Relaxed structures from a DFT study of (3-aminopropyl)triethoxysilane adsorbed on Ru(0001), with a full layer of H in fcc hollows

They can include metastable forms and reference structures, such as a clean host or a free molecule. Learned potentials proposed many of the starting structures, and made any amorphous part.

A slab (C9H48NO3Ru100Si), relaxed in r2SCAN+rVV10 with the first 50 atoms held:
162
Lattice="13.485 0 0 -6.7425 11.6784 0 0 0 31" pbc="T T F"
Ru 0 1.557 5
Ru 2.697 1.557 5
Ru 5.394 1.557 5
Ru 8.091 1.557 5
Ru 10.788 1.557 5
Ru -1.349 3.893 5
Ru 1.349 3.893 5
Ru 4.045 3.893 5
Ru 6.742 3.893 5
Ru 9.44 3.893 5
Ru -2.697 6.229 5
Ru 0 6.229 5
Ru 2.697 6.229 5
Ru 5.394 6.229 5
Ru 8.091 6.229 5
Ru -4.045 8.564 5
Ru -1.349 8.564 5
Ru 1.349 8.564 5
Ru 4.045 8.564 5
Ru 6.742 8.564 5
Ru -5.394 10.9 5
Ru -2.697 10.9 5
Ru 0 10.9 5
Ru 2.697 10.9 5
Ru 5.394 10.9 5
Ru 1.349 0.779 7.126
Ru 4.045 0.779 7.126
Ru 6.742 0.779 7.126
Ru 9.44 0.779 7.126
Ru 12.136 0.779 7.126
Ru 0 3.114 7.126
Ru 2.697 3.114 7.126
Ru 5.394 3.114 7.126
Ru 8.091 3.114 7.126
Ru 10.788 3.114 7.126
Ru -1.349 5.45 7.126
Ru 1.349 5.45 7.126
Ru 4.045 5.45 7.126
Ru 6.742 5.45 7.126
Ru 9.44 5.45 7.126
Ru -2.697 7.786 7.126
Ru 0 7.786 7.126
Ru 2.697 7.786 7.126
Ru 5.394 7.786 7.126
Ru 8.091 7.786 7.126
Ru -4.045 10.121 7.126
Ru -1.349 10.121 7.126
Ru 1.349 10.121 7.126
Ru 4.045 10.121 7.126
Ru 6.742 10.121 7.126
Ru 2.701 1.555 9.228
Ru 5.397 1.554 9.235
Ru 8.094 1.556 9.225
Ru -1.347 3.888 9.236
Ru 1.353 3.891 9.226
Ru 4.048 3.892 9.236
Ru 6.744 3.892 9.235
Ru 9.442 3.89 9.224
Ru -2.696 6.227 9.23
Ru 0.004 6.227 9.232
Ru 2.7 6.228 9.234
Ru 5.395 6.226 9.233
Ru 8.094 6.227 9.232
Ru -4.044 8.562 9.233
Ru -1.345 8.562 9.237
Ru 1.352 8.561 9.234
Ru 4.049 8.563 9.229
Ru 6.747 8.561 9.227
Ru -5.395 10.901 9.236
Ru -2.694 10.9 9.233
Ru 0.003 10.899 9.231
Ru 2.701 10.901 9.235
Ru 10.799 1.55 9.254
Ru -0.003 1.552 9.251
Ru 5.397 10.907 9.253
Ru 1.365 0.774 11.346
Ru 4.049 0.779 11.346
Ru 6.741 0.777 11.344
Ru 9.418 0.782 11.343
Ru 0.012 3.129 11.341
Ru 2.697 3.114 11.341
Ru 5.393 3.118 11.345
Ru 8.093 3.115 11.336
Ru 10.776 3.128 11.338
Ru 4.048 5.448 11.347
Ru 6.74 5.448 11.345
Ru -1.347 5.455 11.339
Ru 1.353 5.452 11.342
Ru 9.436 5.452 11.341
Ru -2.694 7.786 11.345
Ru -0.002 7.786 11.346
Ru 2.698 7.782 11.345
Ru 5.394 7.785 11.34
Ru 8.092 7.781 11.345
Ru -4.039 10.118 11.342
Ru -1.348 10.118 11.345
Ru 1.346 10.119 11.344
Ru 4.036 10.103 11.336
Ru 6.755 10.106 11.343
Ru 12.141 0.775 11.495
H -1.342 2.546 12.33
H 3.908 11.619 12.315
H 2.709 0.006 12.382
H 5.394 0.008 12.381
H 8.083 0.005 12.386
H 1.32 2.316 12.393
H 4.046 2.336 12.377
H 6.74 2.334 12.363
H 9.472 2.31 12.39
H 0.008 4.684 12.371
H 2.695 4.672 12.379
H 5.397 4.67 12.388
H 8.091 4.68 12.371
H 10.767 4.678 12.361
H -1.349 7.01 12.383
H 1.352 7.004 12.379
H 4.047 7.008 12.379
H 6.74 7.007 12.377
H 9.436 7.001 12.38
H -2.695 9.341 12.383
H -0.002 9.34 12.381
H 2.687 9.328 12.381
H 8.095 9.328 12.381
H 5.403 9.357 12.375
H -6.585 11.579 12.351
N 12.136 0.857 13.825
H 11.474 1.602 14.048
H -0.441 1.243 14.071
H 4.376 10.734 14.137
H 8.191 3.092 14.35
H -2.064 5.047 14.381
H 5.776 2.484 14.665
H 0.065 3.761 14.654
H 6.034 10.756 14.712
C 5.118 11.348 14.656
H 9.477 0.572 15.015
O 10.993 3.211 15.18
H 7.306 4.357 15.197
C 7.656 3.324 15.281
C -1.853 4.493 15.299
H 6.835 1.339 15.494
C 6.496 2.377 15.48
C -0.366 4.314 15.493
H 0.13 5.287 15.535
C 11.328 0.022 16.039
C 9.964 0.754 15.984
H -2.29 5.047 16.136
Si 10.028 2.577 16.342
H 5.988 2.591 16.422
O 8.554 3.269 16.396
H -0.161 3.775 16.419
H 12.072 0.611 16.587
H 4.479 10.761 16.588
H 9.284 0.323 16.726
O 10.722 2.889 17.783
H 9.333 4.003 18.832
H 8.504 1.665 18.864
C 10.034 3.18 18.999
C 9.305 1.969 19.541
H 9.993 1.132 19.671
H 10.795 3.519 19.706
H 8.856 2.2 20.509

A slab (C9H48NO3Ru100Si), relaxed in r2SCAN+rVV10 with the first 50 atoms held:
162
Lattice="13.485 0 0 -6.7425 11.6784 0 0 0 31" pbc="T T F"
Ru 0 1.557 5
Ru 2.697 1.557 5
Ru 5.394 1.557 5
Ru 8.091 1.557 5
Ru 10.788 1.557 5
Ru -1.349 3.893 5
Ru 1.349 3.893 5
Ru 4.045 3.893 5
Ru 6.742 3.893 5
Ru 9.44 3.893 5
Ru -2.697 6.229 5
Ru 0 6.229 5
Ru 2.697 6.229 5
Ru 5.394 6.229 5
Ru 8.091 6.229 5
Ru -4.045 8.564 5
Ru -1.349 8.564 5
Ru 1.349 8.564 5
Ru 4.045 8.564 5
Ru 6.742 8.564 5
Ru -5.394 10.9 5
Ru -2.697 10.9 5
Ru 0 10.9 5
Ru 2.697 10.9 5
Ru 5.394 10.9 5
Ru 1.349 0.779 7.126
Ru 4.045 0.779 7.126
Ru 6.742 0.779 7.126
Ru 9.44 0.779 7.126
Ru 12.136 0.779 7.126
Ru 0 3.114 7.126
Ru 2.697 3.114 7.126
Ru 5.394 3.114 7.126
Ru 8.091 3.114 7.126
Ru 10.788 3.114 7.126
Ru -1.349 5.45 7.126
Ru 1.349 5.45 7.126
Ru 4.045 5.45 7.126
Ru 6.742 5.45 7.126
Ru 9.44 5.45 7.126
Ru -2.697 7.786 7.126
Ru 0 7.786 7.126
Ru 2.697 7.786 7.126
Ru 5.394 7.786 7.126
Ru 8.091 7.786 7.126
Ru -4.045 10.121 7.126
Ru -1.349 10.121 7.126
Ru 1.349 10.121 7.126
Ru 4.045 10.121 7.126
Ru 6.742 10.121 7.126
Ru 2.697 1.558 9.237
Ru 5.397 1.557 9.231
Ru 8.093 1.557 9.231
Ru 10.794 1.559 9.235
Ru 4.05 3.891 9.226
Ru 6.745 3.89 9.233
Ru 9.444 3.891 9.228
Ru -2.695 6.227 9.226
Ru 0.002 6.224 9.234
Ru 2.7 6.226 9.228
Ru 5.396 6.228 9.236
Ru 8.093 6.227 9.235
Ru -4.042 8.563 9.234
Ru -1.347 8.562 9.233
Ru 1.353 8.563 9.231
Ru 4.048 8.563 9.235
Ru 6.745 8.561 9.233
Ru -5.391 10.897 9.226
Ru -2.695 10.898 9.233
Ru 0.002 10.898 9.236
Ru 2.701 10.897 9.232
Ru 5.397 10.897 9.227
Ru 0.002 1.565 9.254
Ru -1.337 3.886 9.252
Ru 1.343 3.887 9.254
Ru 1.362 0.762 11.335
Ru 4.049 0.776 11.344
Ru 6.742 0.776 11.344
Ru 9.438 0.777 11.339
Ru 12.124 0.763 11.342
Ru 2.718 3.114 11.342
Ru 5.397 3.115 11.345
Ru 8.089 3.116 11.343
Ru 10.774 3.111 11.341
Ru 4.046 5.45 11.34
Ru -1.358 5.463 11.339
Ru 1.359 5.466 11.343
Ru 6.743 5.452 11.345
Ru 9.44 5.451 11.337
Ru -2.7 7.787 11.343
Ru 0.002 7.79 11.342
Ru 2.7 7.787 11.343
Ru 5.397 7.784 11.346
Ru 8.089 7.783 11.345
Ru -4.045 10.119 11.346
Ru -1.345 10.123 11.346
Ru 1.346 10.121 11.345
Ru 4.046 10.118 11.345
Ru 6.744 10.118 11.338
Ru 0.001 3.113 11.505
H 11.999 2.236 12.346
H 1.486 2.27 12.321
H -0.008 4.863 12.334
H 5.397 0.001 12.384
H 13.472 0.005 12.364
H 4.056 2.338 12.384
H 6.745 2.341 12.378
H 9.424 2.355 12.37
H -2.659 4.657 12.372
H 2.667 4.657 12.393
H 5.394 4.672 12.376
H 8.083 4.666 12.372
H -4.046 7.009 12.378
H -1.357 7.02 12.37
H 1.358 7.015 12.382
H 4.047 7.008 12.378
H 6.743 7.006 12.385
H -2.703 9.339 12.38
H 0.001 9.345 12.383
H 2.701 9.342 12.379
H 5.395 9.343 12.379
H 8.089 9.344 12.377
H -4.036 11.665 12.382
H 1.338 11.675 12.368
H 4.044 11.663 12.383
N -0.019 3.166 13.889
H 0.472 1.141 14.085
H -1.002 3.302 14.139
H 0.45 4.034 14.13
H 9.313 1.118 14.303
H 9.533 4.999 14.26
H -1.686 6.021 14.576
C 0.576 2.06 14.667
H 1.648 2.258 14.749
H 1.42 10.625 14.731
H 7.685 1.376 14.916
H 11.849 0.757 15.006
O 10.788 3.626 15.118
C 8.671 0.983 15.183
C 10.087 4.88 15.195
C -2.414 6.007 15.39
H -2.933 6.969 15.388
C 1.848 11.199 15.556
H 2.84 10.797 15.771
C 12.002 1.266 15.967
C -0.048 1.838 16.038
H 9.36 4.848 16.014
O 9.163 1.761 16.281
Si 10.629 2.475 16.275
H -1.885 5.894 16.338
H 1.218 11.064 16.437
H 0.6 1.129 16.56
H -0.016 2.764 16.623
H 11.881 0.485 16.725
O 10.766 3.221 17.718
H 8.99 2.852 18.708
H 10.269 0.728 18.783
C 10.065 2.872 18.911
C 10.52 1.54 19.468
H 11.599 1.541 19.634
H 10.262 3.674 19.626
H 10.025 1.34 20.421

A slab (C9H48NO3Ru100Si), relaxed in r2SCAN+rVV10 with the first 50 atoms held:
162
Lattice="13.485 0 0 -6.7425 11.6784 0 0 0 31" pbc="T T F"
Ru 0 1.557 5
Ru 2.697 1.557 5
Ru 5.394 1.557 5
Ru 8.091 1.557 5
Ru 10.788 1.557 5
Ru -1.349 3.893 5
Ru 1.349 3.893 5
Ru 4.045 3.893 5
Ru 6.742 3.893 5
Ru 9.44 3.893 5
Ru -2.697 6.229 5
Ru 0 6.229 5
Ru 2.697 6.229 5
Ru 5.394 6.229 5
Ru 8.091 6.229 5
Ru -4.045 8.564 5
Ru -1.349 8.564 5
Ru 1.349 8.564 5
Ru 4.045 8.564 5
Ru 6.742 8.564 5
Ru -5.394 10.9 5
Ru -2.697 10.9 5
Ru 0 10.9 5
Ru 2.697 10.9 5
Ru 5.394 10.9 5
Ru 1.349 0.779 7.126
Ru 4.045 0.779 7.126
Ru 6.742 0.779 7.126
Ru 9.44 0.779 7.126
Ru 12.136 0.779 7.126
Ru 0 3.114 7.126
Ru 2.697 3.114 7.126
Ru 5.394 3.114 7.126
Ru 8.091 3.114 7.126
Ru 10.788 3.114 7.126
Ru -1.349 5.45 7.126
Ru 1.349 5.45 7.126
Ru 4.045 5.45 7.126
Ru 6.742 5.45 7.126
Ru 9.44 5.45 7.126
Ru -2.697 7.786 7.126
Ru 0 7.786 7.126
Ru 2.697 7.786 7.126
Ru 5.394 7.786 7.126
Ru 8.091 7.786 7.126
Ru -4.045 10.121 7.126
Ru -1.349 10.121 7.126
Ru 1.349 10.121 7.126
Ru 4.045 10.121 7.126
Ru 6.742 10.121 7.126
Ru 2.701 1.555 9.226
Ru 5.397 1.554 9.234
Ru 8.095 1.555 9.227
Ru -1.347 3.888 9.236
Ru 1.352 3.89 9.227
Ru 4.048 3.892 9.235
Ru 6.744 3.892 9.235
Ru 9.442 3.891 9.225
Ru -2.695 6.227 9.232
Ru 0.004 6.227 9.232
Ru 2.699 6.227 9.233
Ru 5.395 6.226 9.232
Ru 8.095 6.227 9.233
Ru -4.043 8.562 9.233
Ru -1.346 8.562 9.237
Ru 1.352 8.56 9.232
Ru 4.049 8.562 9.229
Ru 6.746 8.561 9.227
Ru -5.394 10.9 9.236
Ru -2.694 10.9 9.232
Ru 0.002 10.9 9.231
Ru 2.702 10.902 9.236
Ru -0.005 1.552 9.254
Ru 10.798 1.55 9.253
Ru 5.396 10.907 9.253
Ru 1.369 0.777 11.344
Ru 4.049 0.779 11.345
Ru 6.739 0.778 11.342
Ru 9.427 0.776 11.344
Ru 0.01 3.13 11.343
Ru 2.697 3.114 11.34
Ru 5.395 3.117 11.345
Ru 8.091 3.116 11.334
Ru 10.776 3.128 11.343
Ru 4.048 5.449 11.346
Ru 6.74 5.448 11.344
Ru -1.348 5.454 11.342
Ru 1.352 5.451 11.343
Ru 9.438 5.452 11.343
Ru -2.694 7.787 11.345
Ru -0.002 7.786 11.346
Ru 2.698 7.781 11.343
Ru 5.394 7.784 11.34
Ru 8.092 7.782 11.346
Ru -4.041 10.118 11.343
Ru -1.348 10.118 11.345
Ru 1.345 10.119 11.339
Ru 4.034 10.107 11.341
Ru 6.754 10.105 11.337
Ru 12.133 0.773 11.494
H -1.354 2.537 12.339
H -6.591 11.601 12.328
H 2.707 0.004 12.384
H 5.396 0.006 12.381
H 8.081 0 12.369
H 1.319 2.318 12.393
H 4.047 2.337 12.377
H 6.737 2.341 12.367
H 9.472 2.318 12.386
H 0.012 4.68 12.381
H 2.698 4.672 12.377
H 5.394 4.67 12.385
H 8.088 4.679 12.369
H 10.774 4.678 12.38
H -1.347 7.011 12.382
H 1.351 7.006 12.379
H 4.046 7.009 12.379
H 6.74 7.008 12.377
H 9.434 7.003 12.379
H -2.695 9.343 12.383
H -0.006 9.339 12.378
H 2.696 9.328 12.371
H 8.098 9.327 12.38
H 5.387 9.352 12.368
H 3.901 11.593 12.354
N 12.177 0.842 13.859
H -0.508 1.443 14.042
H 11.336 1.35 14.133
H 7.813 1.327 14.24
H 6.248 10.617 14.15
H 8.842 3.596 14.572
H 1.601 10.371 14.626
H 4.558 10.789 14.599
C 5.534 11.28 14.647
H 2.422 8.84 14.957
H 7.147 3.565 15.069
C 8.147 1.67 15.222
H 0.67 8.968 15.166
C 8.142 3.178 15.299
C 1.616 9.5 15.285
O 9.48 1.162 15.41
H 7.476 1.245 15.976
H 0.276 0.153 16.092
C 5.974 11.498 16.09
H 8.429 3.511 16.297
H 12.03 1.832 16.576
H 5.958 10.518 16.574
C 1.821 9.914 16.726
Si 10.023 0.511 16.807
C 11.853 0.799 16.896
O 3.082 10.57 16.895
H 1.007 10.569 17.062
H 1.829 9.04 17.383
H 12.162 0.765 17.946
O 9.173 1.262 17.986
C 9.191 0.855 19.353
H 3.031 11.612 19.471
H 8.161 0.628 19.645
H 10.787 2.179 19.941
H 9.169 2.873 20.094
C 9.754 1.961 20.217
H 9.732 1.673 21.27

A slab (C9H48NO3Ru100Si), relaxed in r2SCAN+rVV10 with the first 50 atoms held:
162
Lattice="13.485 0 0 -6.7425 11.6784 0 0 0 31" pbc="T T F"
Ru 0 1.557 5
Ru 2.697 1.557 5
Ru 5.394 1.557 5
Ru 8.091 1.557 5
Ru 10.788 1.557 5
Ru -1.349 3.893 5
Ru 1.349 3.893 5
Ru 4.045 3.893 5
Ru 6.742 3.893 5
Ru 9.44 3.893 5
Ru -2.697 6.229 5
Ru 0 6.229 5
Ru 2.697 6.229 5
Ru 5.394 6.229 5
Ru 8.091 6.229 5
Ru -4.045 8.564 5
Ru -1.349 8.564 5
Ru 1.349 8.564 5
Ru 4.045 8.564 5
Ru 6.742 8.564 5
Ru -5.394 10.9 5
Ru -2.697 10.9 5
Ru 0 10.9 5
Ru 2.697 10.9 5
Ru 5.394 10.9 5
Ru 1.349 0.779 7.126
Ru 4.045 0.779 7.126
Ru 6.742 0.779 7.126
Ru 9.44 0.779 7.126
Ru 12.136 0.779 7.126
Ru 0 3.114 7.126
Ru 2.697 3.114 7.126
Ru 5.394 3.114 7.126
Ru 8.091 3.114 7.126
Ru 10.788 3.114 7.126
Ru -1.349 5.45 7.126
Ru 1.349 5.45 7.126
Ru 4.045 5.45 7.126
Ru 6.742 5.45 7.126
Ru 9.44 5.45 7.126
Ru -2.697 7.786 7.126
Ru 0 7.786 7.126
Ru 2.697 7.786 7.126
Ru 5.394 7.786 7.126
Ru 8.091 7.786 7.126
Ru -4.045 10.121 7.126
Ru -1.349 10.121 7.126
Ru 1.349 10.121 7.126
Ru 4.045 10.121 7.126
Ru 6.742 10.121 7.126
Ru 0.003 1.555 9.235
Ru 2.7 1.555 9.236
Ru 5.398 1.557 9.237
Ru 8.093 1.554 9.232
Ru 10.79 1.556 9.234
Ru -1.346 3.892 9.234
Ru 1.351 3.893 9.231
Ru 4.049 3.891 9.237
Ru 6.745 3.891 9.239
Ru 9.443 3.891 9.234
Ru -2.694 6.227 9.234
Ru 0.003 6.227 9.235
Ru 2.699 6.227 9.232
Ru 5.397 6.226 9.238
Ru 8.094 6.227 9.235
Ru -4.043 8.562 9.234
Ru -1.346 8.563 9.235
Ru 1.352 8.562 9.237
Ru 4.047 8.562 9.234
Ru 6.745 8.562 9.233
Ru -5.391 10.898 9.235
Ru -2.694 10.898 9.233
Ru 0.002 10.898 9.234
Ru 2.699 10.898 9.236
Ru 5.396 10.898 9.234
Ru 1.349 0.777 11.347
Ru 4.046 0.777 11.346
Ru 6.743 0.782 11.349
Ru 9.441 0.777 11.346
Ru 12.137 0.778 11.346
Ru 0 3.114 11.345
Ru 2.695 3.116 11.342
Ru 5.397 3.117 11.35
Ru 8.09 3.11 11.347
Ru 10.789 3.114 11.347
Ru -1.348 5.45 11.346
Ru 1.349 5.447 11.347
Ru 4.049 5.449 11.349
Ru 6.739 5.449 11.349
Ru 9.439 5.448 11.345
Ru -2.696 7.785 11.346
Ru -0.001 7.787 11.347
Ru 2.697 7.785 11.349
Ru 5.397 7.785 11.348
Ru 8.09 7.786 11.345
Ru -4.044 10.122 11.346
Ru -1.349 10.121 11.347
Ru 1.349 10.12 11.348
Ru 4.046 10.122 11.347
Ru 6.743 10.121 11.345
H -0.001 0.001 12.381
H 2.697 0.002 12.383
H 5.397 0.004 12.38
H 10.786 -0.001 12.382
H -1.349 2.337 12.38
H 1.339 2.331 12.372
H 4.024 2.327 12.351
H 6.765 2.328 12.383
H 9.441 2.336 12.379
H 8.101 4.646 12.356
H -2.693 4.668 12.379
H 0.002 4.672 12.382
H 2.698 4.677 12.38
H 5.372 4.693 12.367
H -4.047 7.013 12.37
H -1.352 7.008 12.382
H 1.338 6.999 12.374
H 4.06 7.002 12.373
H 6.736 7.025 12.373
H -5.393 9.349 12.377
H -2.7 9.342 12.382
H 0.001 9.343 12.383
H 5.391 9.341 12.383
H 2.695 9.354 12.38
H 1.348 11.676 12.373
H 9.036 5.505 14.2
H 4.555 1.406 14.366
H 2.631 3.054 14.371
H 2.316 7.506 14.4
H 4.052 5.739 14.515
H 7.799 7.698 14.462
O 5.259 3.303 14.624
H 3.785 8.164 14.643
H 8.5 2.844 14.747
O 7.077 5.153 14.657
H 6.938 0.92 14.764
H 8.591 0.352 15.007
C 8.346 5.696 15.033
C 4.469 2.209 15.108
N 3.075 7.576 15.069
C 3.019 2.601 15.285
C 8.26 7.18 15.306
C 3.622 6.262 15.389
H -4.222 7.59 15.45
C 7.785 0.94 15.453
H 2.418 1.716 15.51
Si 6.242 4.138 15.64
C 8.253 2.356 15.701
H 2.799 5.636 15.748
H 8.742 5.164 15.906
H 4.889 1.824 16.045
H 2.895 3.317 16.098
H 5.464 7.064 16.094
H 7.673 7.388 16.202
H 9.157 2.36 16.316
H 7.489 0.463 16.389
O 7.271 3.125 16.408
C 4.68 6.402 16.476
C 5.313 5.081 16.943
H 4.225 6.922 17.324
H 4.551 4.434 17.392
H 6.023 5.291 17.752

A slab (C9H48NO3Ru100Si), relaxed in r2SCAN+rVV10 with the first 50 atoms held:
162
Lattice="13.485 0 0 -6.7425 11.6784 0 0 0 31" pbc="T T F"
Ru 0 1.557 5
Ru 2.697 1.557 5
Ru 5.394 1.557 5
Ru 8.091 1.557 5
Ru 10.788 1.557 5
Ru -1.349 3.893 5
Ru 1.349 3.893 5
Ru 4.045 3.893 5
Ru 6.742 3.893 5
Ru 9.44 3.893 5
Ru -2.697 6.229 5
Ru 0 6.229 5
Ru 2.697 6.229 5
Ru 5.394 6.229 5
Ru 8.091 6.229 5
Ru -4.045 8.564 5
Ru -1.349 8.564 5
Ru 1.349 8.564 5
Ru 4.045 8.564 5
Ru 6.742 8.564 5
Ru -5.394 10.9 5
Ru -2.697 10.9 5
Ru 0 10.9 5
Ru 2.697 10.9 5
Ru 5.394 10.9 5
Ru 1.349 0.779 7.126
Ru 4.045 0.779 7.126
Ru 6.742 0.779 7.126
Ru 9.44 0.779 7.126
Ru 12.136 0.779 7.126
Ru 0 3.114 7.126
Ru 2.697 3.114 7.126
Ru 5.394 3.114 7.126
Ru 8.091 3.114 7.126
Ru 10.788 3.114 7.126
Ru -1.349 5.45 7.126
Ru 1.349 5.45 7.126
Ru 4.045 5.45 7.126
Ru 6.742 5.45 7.126
Ru 9.44 5.45 7.126
Ru -2.697 7.786 7.126
Ru 0 7.786 7.126
Ru 2.697 7.786 7.126
Ru 5.394 7.786 7.126
Ru 8.091 7.786 7.126
Ru -4.045 10.121 7.126
Ru -1.349 10.121 7.126
Ru 1.349 10.121 7.126
Ru 4.045 10.121 7.126
Ru 6.742 10.121 7.126
Ru 0.002 1.556 9.235
Ru 2.698 1.555 9.238
Ru 5.397 1.556 9.236
Ru 8.092 1.556 9.23
Ru 10.792 1.559 9.227
Ru -1.345 3.892 9.236
Ru 1.351 3.891 9.239
Ru 4.048 3.891 9.237
Ru 6.746 3.891 9.237
Ru 9.443 3.892 9.236
Ru -2.694 6.227 9.237
Ru 0.002 6.227 9.236
Ru 2.7 6.227 9.24
Ru 5.397 6.228 9.24
Ru 8.094 6.227 9.238
Ru -4.043 8.563 9.237
Ru -1.345 8.561 9.235
Ru 1.351 8.561 9.235
Ru 4.047 8.562 9.236
Ru 6.746 8.562 9.237
Ru -5.391 10.898 9.237
Ru -2.695 10.897 9.236
Ru 0.002 10.898 9.234
Ru 2.697 10.897 9.225
Ru 5.4 10.898 9.229
Ru 1.35 0.782 11.348
Ru 4.043 0.776 11.346
Ru 6.744 0.782 11.343
Ru 9.458 0.768 11.309
Ru 12.117 0.767 11.322
Ru 0.005 3.114 11.349
Ru 2.697 3.113 11.349
Ru 5.395 3.115 11.348
Ru 8.085 3.115 11.346
Ru -1.348 5.45 11.349
Ru 1.348 5.449 11.35
Ru 4.046 5.45 11.35
Ru 9.44 5.45 11.349
Ru 0.001 7.783 11.348
Ru 2.7 7.78 11.35
Ru 5.392 7.781 11.348
Ru 8.091 7.785 11.349
Ru -4.045 10.121 11.349
Ru -1.349 10.12 11.345
Ru 1.369 10.132 11.348
Ru 4.047 10.139 11.312
Ru 10.792 3.094 11.351
Ru 6.744 5.45 11.35
Ru -2.697 7.784 11.351
Ru 6.725 10.132 11.353
H 8.116 0 12.374
H 13.453 0 12.386
H 1.347 2.335 12.389
H 4.049 2.337 12.377
H 6.744 2.335 12.384
H 9.455 2.312 12.363
H 12.126 2.308 12.383
H -0.005 4.668 12.386
H 2.695 4.67 12.384
H 5.394 4.669 12.385
H 8.094 4.666 12.387
H 10.788 4.66 12.376
H -4.042 7.009 12.385
H -1.35 7.011 12.387
H 1.348 7.013 12.387
H 4.043 7.008 12.389
H 6.741 7.01 12.385
H -2.699 9.339 12.383
H 0.01 9.347 12.365
H 8.083 9.349 12.376
H 2.709 9.37 12.382
H 5.378 9.369 12.384
H -4.049 11.677 12.385
H -1.346 11.67 12.367
H 10.638 0.358 13.543
H 5.572 0.919 14.37
H 8.463 1.983 14.351
H 4.283 10.681 14.371
H -1.205 10.093 14.502
H 2.735 11.299 14.526
N 3.748 11.547 14.456
H 3.212 1.637 14.716
H 1.124 9.188 14.665
H 10.691 2.662 14.83
H 5.486 2.576 14.971
C 5.286 1.53 15.232
O 1.154 11.125 15.277
C 8.699 2.06 15.422
C -0.821 9.68 15.437
H -1.12 8.63 15.484
C 0.687 9.777 15.476
C 10.888 0.687 15.64
H 11.974 0.779 15.625
C 3.829 1.328 15.562
C 10.225 2.056 15.615
H 8.315 3.041 15.716
H 3.622 0.277 15.771
Si 7.66 0.764 16.249
H -1.279 10.213 16.272
O 6.093 1.174 16.37
H 3.548 1.921 16.435
H 1.086 9.403 16.426
H 10.589 0.12 16.525
H 10.477 2.529 16.567
O 8.187 0.456 17.76
H 0.338 10.653 18.688
C 7.376 0.017 18.854
H 6.464 0.619 18.891
C 8.167 0.146 20.133
H 2.331 11.221 20.087
H 8.453 1.185 20.3
H 0.827 11.488 20.982

The free adsorbate (C9H23NO3Si), relaxed in r2SCAN+rVV10:
37
C9H23NO3Si
N 2.591 -1.364 -0.932
C 1.804 -2.589 -1.008
C 0.55 -2.653 -0.135
C -0.537 -1.626 -0.488
Si -0.245 0.156 -0.045
O 0.712 0.322 1.269
C 0.286 0.675 2.583
C -0.386 -0.488 3.281
O 0.448 0.891 -1.336
C 0.899 2.249 -1.274
C 2.401 2.305 -1.105
O -1.634 0.935 0.348
C -2.591 1.433 -0.581
C -3.586 0.368 -0.992
H 2.083 -0.59 -1.345
H 2.752 -1.112 0.037
H 1.523 -2.737 -2.056
H 2.452 -3.43 -0.742
H 0.129 -3.662 -0.218
H 0.845 -2.528 0.913
H -1.462 -1.899 0.034
H -0.773 -1.69 -1.558
H 1.183 0.982 3.127
H -0.392 1.531 2.532
H 0.282 -1.349 3.326
H -1.296 -0.779 2.751
H -0.663 -0.213 4.301
H 0.398 2.775 -0.452
H 0.594 2.729 -2.208
H 2.898 1.78 -1.921
H 2.695 1.839 -0.164
H 2.744 3.342 -1.102
H -3.105 2.262 -0.088
H -2.079 1.837 -1.463
H -3.094 -0.442 -1.533
H -4.35 0.796 -1.644
H -4.078 -0.054 -0.114
